Relaxed structures: R-3c AlF3(01-12) on C2/c SrGeO3(10-1)

4 cells of AlF3(01-12) on 1 of SrGeO3(10-1), with [20-2-1] along [010]; the film is strained by +5.0% and −3.3% in the plane and +0.3% along its normal. The learned potential PET-MAD placed the film on the substrate, for up to three pairs of terminations. DFT then relaxed up to 6 Å on each side of the interface, with the rest of the substrate held and the rest of the film rigid, and the same atoms of each slab alone.

The interface (48 Al, 144 F, 24 Ge, 72 O and 24 Sr atoms), relaxed in r2SCAN+rVV10:
312
Lattice="7.2284 0 0 0 13.4565 0 0 0 56" pbc="T T F"
O 2.701 3.587 7.553
O 0.887 10.297 7.555
Sr 1.647 1.735 8.699
Sr 1.971 8.466 8.702
Ge 3.21 4.61 8.793
Ge 0.399 11.334 8.793
O 4.993 4.684 9.081
O 5.847 11.419 9.09
O 2.81 6.244 9.194
O 0.81 12.968 9.183
O 6.716 2.321 9.321
O 4.133 9.049 9.316
Ge 6.03 3.668 10.116
Ge 4.813 10.395 10.118
Sr 5.494 0.265 10.243
Sr 5.349 6.991 10.24
O 2.51 3.733 10.262
O 1.106 10.461 10.259
O 2.961 1.074 10.861
O 0.655 7.802 10.861
O 6.78 4.888 11.07
O 4.06 11.611 11.073
O 5.05 2.774 11.349
O 5.793 9.5 11.351
Ge 3.271 2.663 11.469
Ge 0.344 9.392 11.468
Sr 1.723 5.704 11.734
Sr 1.89 12.432 11.733
O 4.278 6.532 12.307
O 6.565 13.261 12.306
O 0.683 10.186 12.948
O 2.931 3.456 12.95
Sr 5.456 4.34 13.453
Sr 5.387 11.068 13.453
Ge 6.877 0.681 13.748
Ge 3.966 7.41 13.748
O 1.442 0.591 13.899
O 2.172 7.319 13.899
O 0.438 5.17 14.09
O 3.176 11.898 14.09
O 6.527 2.285 14.241
O 4.316 9.014 14.241
Sr 1.807 3.048 15.052
Ge 1.121 6.412 15.052
O 4.713 6.412 15.052
Sr 1.807 9.776 15.052
Ge 2.493 13.14 15.052
O 6.129 13.14 15.052
O 4.316 3.811 15.864
O 6.527 10.539 15.864
O 3.176 0.926 16.015
O 0.438 7.654 16.015
O 2.172 5.506 16.205
O 1.442 12.234 16.205
Ge 3.966 5.415 16.357
Ge 6.877 12.143 16.357
Sr 5.387 1.756 16.652
Sr 5.456 8.484 16.652
O 0.677 2.599 17.19
O 2.937 9.327 17.19
O 4.291 6.315 17.788
O 6.552 13.043 17.788
Sr 1.841 0.43 18.326
Sr 1.773 7.158 18.326
Ge 0.352 3.499 18.621
Ge 3.263 10.227 18.621
O 5.786 3.408 18.773
O 5.057 10.136 18.773
O 4.052 1.26 18.963
O 6.79 7.988 18.963
O 0.702 5.103 19.114
O 2.913 11.831 19.114
O 1.099 2.502 19.925
Ge 4.736 2.502 19.925
Sr 5.421 5.866 19.925
O 2.515 9.23 19.925
Ge 6.107 9.23 19.925
Sr 5.421 12.594 19.925
O 2.913 6.628 20.737
O 0.702 13.357 20.737
O 4.052 3.744 20.888
O 6.79 10.472 20.888
O 5.786 1.595 21.078
O 5.057 8.323 21.078
Ge 0.352 1.504 21.23
Ge 3.263 8.233 21.23
Sr 1.841 4.574 21.525
Sr 1.773 11.302 21.525
O 6.361 5.395 22.057
O 4.244 12.156 22.091
O 2.917 9.166 22.637
O 0.735 2.355 22.655
Sr 5.246 3.236 23.119
Sr 5.435 9.967 23.308
O 1.284 6.121 23.52
Ge 6.744 6.305 23.457
Ge 3.884 12.945 23.58
O 3.055 4.006 23.83
O 6.524 7.942 23.947
O 2.197 12.495 23.912
O 4.117 1.126 24.039
Ge 2.367 5.301 24.718
Sr 1.778 8.571 24.684
O 6.028 5.401 24.812
O 4.842 12.027 24.798
Sr 1.746 1.994 24.882
O 0.571 10.62 24.96
O 3.232 6.703 25.123
O 6.459 2.757 25.161
Ge 1.333 12.061 25.466
O 4.075 9.499 25.68
O 0.548 0.045 25.869
O 1.313 4.468 25.91
Ge 6.776 4.236 25.972
Sr 5.516 0.755 26.222
Ge 4.355 11.086 26.256
Sr 5.086 7.171 26.387
O 2.775 11.874 26.821
F 2.854 1.609 27.168
O 5.637 11.658 27.26
O 6.04 4.898 27.379
F 6.624 8.852 27.392
F 6.839 2.28 27.564
F 3.116 6.012 27.616
F 3.005 10.083 28.585
F 6.68 0.099 28.679
F 3.206 3.557 28.67
F 0.821 11.5 28.683
F 4.726 1.51 28.81
F 6.722 6.857 28.752
F 4.5 8.16 28.787
Al 2.901 1.826 28.936
F 1.061 4.909 28.912
Al 2.594 11.832 28.872
Al 6.185 11.858 28.956
F 2.414 0.093 29.101
Al 6.449 5.109 29.105
Al 2.868 5.224 29.128
Al 6.517 8.556 29.095
Al 6.582 1.82 29.196
F 4.37 12.13 29.297
F 1.14 2.088 29.416
Al 2.852 8.522 29.363
F 1.084 8.843 29.353
F 4.674 5.51 29.496
F 5.979 10.165 29.482
F 6.155 3.456 29.669
F 2.44 6.898 29.741
F 2.473 11.473 30.714
F 6.584 12.149 30.748
F 3.194 2.012 30.75
F 2.668 4.705 30.846
F 6.243 8.132 30.818
F 6.319 1.306 30.865
F 6.807 5.51 30.858
F 3.271 8.994 30.945
F 3.269 13.442 32.135
F 6.919 3.365 32.179
F 3.316 6.766 32.175
F 6.889 10.106 32.159
F 1.157 1.381 32.335
F 4.781 4.775 32.324
F 1.167 8.141 32.292
F 4.692 11.444 32.279
Al 2.967 1.68 32.523
Al 2.891 11.775 32.511
Al 6.501 11.781 32.522
Al 6.58 1.681 32.585
Al 2.978 5.056 32.561
Al 6.592 5.052 32.561
Al 2.977 8.433 32.629
Al 6.577 8.421 32.573
F 1.098 12.074 32.737
F 4.771 1.984 32.779
F 1.176 5.363 32.812
F 2.651 3.359 32.935
F 4.78 8.721 32.875
F 6.259 6.74 32.968
F 2.565 10.108 32.992
F 6.199 13.449 32.968
F 2.756 1.271 34.297
F 6.878 2.017 34.303
F 6.37 4.635 34.297
F 3.264 5.381 34.303
F 2.756 7.999 34.297
F 6.878 8.745 34.303
F 6.37 11.364 34.297
F 3.264 12.109 34.303
F 3.416 3.262 35.647
F 7.03 6.626 35.647
F 3.416 9.991 35.647
F 7.03 13.355 35.647
F 4.882 1.263 35.784
F 1.268 4.627 35.784
F 4.882 7.991 35.784
F 1.268 11.355 35.784
Al 3.076 1.575 36.037
Al 6.69 1.579 36.034
Al 3.076 4.943 36.034
Al 6.69 4.939 36.037
Al 3.076 8.304 36.037
Al 6.69 8.307 36.034
Al 3.076 11.671 36.034
Al 6.69 11.668 36.037
F 1.27 1.897 36.276
F 4.884 5.261 36.276
F 1.27 8.625 36.276
F 4.884 11.989 36.276
F 6.343 3.255 36.433
F 2.729 6.62 36.433
F 6.343 9.984 36.433
F 2.729 13.348 36.433
F 6.513 1.138 37.766
F 3.407 1.884 37.772
F 2.899 4.502 37.766
F 7.021 5.248 37.772
F 6.513 7.866 37.766
F 3.407 8.612 37.772
F 2.899 11.23 37.766
F 7.021 11.976 37.772
F 7.173 3.129 39.116
F 3.559 6.493 39.116
F 7.173 9.857 39.116
F 3.559 13.222 39.116
F 1.411 1.129 39.253
F 5.025 4.494 39.253
F 1.411 7.858 39.253
F 5.025 11.222 39.253
Al 3.219 1.446 39.503
Al 6.833 1.442 39.506
Al 3.219 4.806 39.506
Al 6.833 4.81 39.503
Al 3.219 8.174 39.503
Al 6.833 8.17 39.506
Al 3.219 11.535 39.506
Al 6.833 11.538 39.503
F 5.027 1.764 39.745
F 1.413 5.128 39.745
F 5.027 8.492 39.745
F 1.413 11.856 39.745
F 2.872 3.122 39.902
F 6.486 6.486 39.902
F 2.872 9.851 39.902
F 6.486 13.215 39.902
F 3.042 1.005 41.235
F 7.164 1.751 41.241
F 6.656 4.369 41.235
F 3.55 5.115 41.241
F 3.042 7.733 41.235
F 7.164 8.479 41.241
F 6.656 11.097 41.235
F 3.55 11.843 41.241
F 3.702 2.996 42.584
F 0.088 6.36 42.584
F 3.702 9.724 42.584
F 0.088 13.088 42.584
F 5.168 0.996 42.721
F 1.554 4.361 42.721
F 5.168 7.725 42.721
F 1.554 11.089 42.721
Al 6.979 1.318 42.94
Al 3.364 4.683 42.94
Al 6.979 8.047 42.94
Al 3.364 11.411 42.94
Al 3.365 1.318 43.018
Al 6.979 4.682 43.018
Al 3.365 8.046 43.018
Al 6.979 11.411 43.018
F 1.556 1.628 43.214
F 5.17 4.992 43.214
F 1.556 8.357 43.214
F 5.17 11.721 43.214
F 6.638 2.988 43.389
F 3.024 6.352 43.389
F 6.638 9.716 43.389
F 3.024 13.08 43.389
F 6.81 0.834 44.648
F 3.196 4.198 44.648
F 6.81 7.562 44.648
F 3.196 10.926 44.648
F 3.642 1.639 44.788
F 0.028 5.004 44.788
F 3.642 8.368 44.788
F 0.028 11.732 44.788
F 0.196 2.915 46.022
F 3.81 6.279 46.022
F 0.196 9.643 46.022
F 3.81 13.008 46.022
Al 7.122 1.224 46.308
Al 3.508 4.588 46.308
Al 7.122 7.952 46.308
Al 3.508 11.316 46.308
F 1.667 1.047 46.374
F 5.282 4.411 46.374
F 1.667 7.775 46.374
F 5.282 11.139 46.374
Al 3.547 1.231 46.641
Al 7.161 4.596 46.641
Al 3.547 7.96 46.641
Al 7.161 11.324 46.641
F 5.418 1.539 46.691
F 1.804 4.903 46.691
F 5.418 8.267 46.691
F 1.804 11.631 46.691
F 3.324 2.989 46.981
F 6.938 6.353 46.981
F 3.324 9.717 46.981
F 6.938 13.081 46.981
F 3.447 0.692 48.219
F 7.061 4.057 48.219
F 3.447 7.421 48.219
F 7.061 10.785 48.219

The strained slab of R-3c AlF3(01-12) alone (48 Al and 144 F atoms), relaxed in r2SCAN+rVV10:
192
Lattice="7.2284 0 0 0 13.4565 0 0 0 34.56" pbc="T T F"
F 6.237 2.429 6.859
F 2.616 5.791 6.861
F 6.23 9.158 6.864
F 2.616 12.512 6.854
F 6.366 0.123 8.077
F 2.751 3.485 8.075
F 6.364 6.85 8.078
F 2.754 10.212 8.074
F 4.284 1.579 8.401
Al 6.153 1.884 8.428
F 0.668 4.941 8.397
Al 2.536 5.245 8.43
F 4.284 8.302 8.404
Al 6.152 8.609 8.432
F 0.669 11.668 8.394
Al 2.538 11.973 8.425
Al 2.572 1.887 8.747
F 0.801 2.066 8.678
Al 6.185 5.251 8.749
F 4.415 5.424 8.683
Al 2.572 8.613 8.746
F 0.801 8.789 8.67
Al 6.186 11.979 8.746
F 4.416 12.155 8.676
F 2.288 0.195 9.048
F 5.903 3.561 9.056
F 2.283 6.923 9.051
F 5.904 10.289 9.054
F 6.066 1.492 10.271
F 2.457 4.845 10.271
F 6.072 8.206 10.272
F 2.454 11.589 10.27
F 2.856 2.292 10.405
F 6.473 5.658 10.407
F 2.856 9.018 10.405
F 6.473 12.383 10.405
F 3.043 0.137 11.671
F 6.659 3.502 11.673
F 3.043 6.867 11.669
F 6.659 10.23 11.673
F 0.906 1.502 11.848
F 4.522 4.866 11.848
F 0.907 8.227 11.849
F 4.521 11.596 11.85
Al 6.332 1.806 12.039
Al 2.719 5.17 12.038
Al 6.332 8.532 12.039
Al 2.718 11.898 12.039
Al 2.712 1.81 12.115
Al 6.327 5.174 12.116
Al 2.711 8.539 12.115
Al 6.327 11.902 12.115
F 4.53 2.117 12.285
F 0.917 5.479 12.288
F 4.53 8.839 12.288
F 0.917 12.208 12.287
F 6.002 0.132 12.502
F 2.385 3.496 12.501
F 5.996 6.859 12.501
F 2.383 10.225 12.502
F 2.526 1.378 13.816
F 6.648 2.123 13.822
F 6.14 4.742 13.816
F 3.034 5.488 13.822
F 2.526 8.106 13.816
F 6.648 8.852 13.822
F 6.14 11.47 13.816
F 3.034 12.216 13.822
F 6.8 0.004 15.166
F 3.186 3.369 15.166
F 6.8 6.733 15.166
F 3.186 10.097 15.166
F 4.652 1.369 15.303
F 1.038 4.733 15.303
F 4.652 8.097 15.303
F 1.038 11.461 15.303
Al 2.846 1.682 15.556
Al 6.46 1.685 15.553
Al 2.846 5.049 15.553
Al 6.46 5.046 15.556
Al 2.846 8.41 15.556
Al 6.46 8.413 15.553
Al 2.846 11.777 15.553
Al 6.46 11.774 15.556
F 1.04 2.003 15.795
F 4.654 5.367 15.795
F 1.04 8.732 15.795
F 4.654 12.096 15.795
F 6.113 3.362 15.952
F 2.499 6.726 15.952
F 6.113 10.09 15.952
F 2.499 13.454 15.952
F 6.283 1.245 17.285
F 3.177 1.99 17.291
F 2.669 4.609 17.285
F 6.791 5.354 17.291
F 6.283 7.973 17.285
F 3.177 8.719 17.291
F 2.669 11.337 17.285
F 6.791 12.083 17.291
F 6.943 3.235 18.635
F 3.329 6.6 18.635
F 6.943 9.964 18.635
F 3.329 13.328 18.635
F 1.181 1.236 18.772
F 4.795 4.6 18.772
F 1.181 7.964 18.772
F 4.795 11.328 18.772
Al 6.603 1.549 19.025
Al 2.989 1.552 19.022
Al 2.989 4.913 19.025
Al 6.603 4.916 19.022
Al 2.989 8.28 19.022
Al 6.603 8.277 19.025
Al 2.989 11.641 19.025
Al 6.603 11.644 19.022
F 4.797 1.87 19.264
F 1.183 5.234 19.264
F 4.797 8.598 19.264
F 1.183 11.963 19.264
F 2.642 3.229 19.421
F 6.256 6.593 19.421
F 2.642 9.957 19.421
F 6.256 13.321 19.421
F 2.812 1.111 20.754
F 6.934 1.857 20.76
F 6.426 4.476 20.754
F 3.32 5.221 20.76
F 2.812 7.84 20.754
F 6.934 8.585 20.76
F 6.426 11.204 20.754
F 3.32 11.95 20.76
F 3.472 3.102 22.104
F 7.086 6.466 22.104
F 3.472 9.831 22.104
F 7.086 13.195 22.104
F 4.938 1.103 22.241
F 1.324 4.467 22.241
F 4.938 7.831 22.241
F 1.324 11.195 22.241
Al 3.135 1.425 22.537
Al 6.748 1.425 22.459
Al 3.134 4.789 22.459
Al 6.75 4.789 22.537
Al 3.135 8.153 22.537
Al 6.748 8.153 22.459
Al 3.134 11.517 22.459
Al 6.75 11.517 22.537
F 1.326 1.735 22.733
F 4.94 5.099 22.733
F 1.326 8.463 22.733
F 4.94 11.827 22.733
F 6.408 3.095 22.908
F 2.794 6.459 22.908
F 6.408 9.823 22.908
F 2.794 13.187 22.908
F 6.58 0.94 24.167
F 2.966 4.304 24.167
F 6.58 7.668 24.167
F 2.966 11.032 24.167
F 3.412 1.746 24.307
F 7.026 5.11 24.307
F 3.412 8.474 24.307
F 7.026 11.838 24.307
F 7.194 3.021 25.541
F 3.58 6.386 25.541
F 7.194 9.75 25.541
F 3.58 13.114 25.541
Al 6.892 1.33 25.827
Al 3.278 4.694 25.827
Al 6.892 8.059 25.827
Al 3.278 11.423 25.827
F 1.438 1.154 25.894
F 5.052 4.518 25.894
F 1.438 7.882 25.894
F 5.052 11.246 25.894
Al 3.317 1.338 26.16
F 5.188 1.646 26.21
Al 6.931 4.702 26.16
F 1.574 5.01 26.21
Al 3.317 8.066 26.16
F 5.188 8.374 26.21
Al 6.931 11.43 26.16
F 1.574 11.738 26.21
F 3.094 3.095 26.5
F 6.708 6.459 26.5
F 3.094 9.823 26.5
F 6.708 13.187 26.5
F 3.217 0.799 27.738
F 6.831 4.163 27.738
F 3.217 7.527 27.738
F 6.831 10.891 27.738
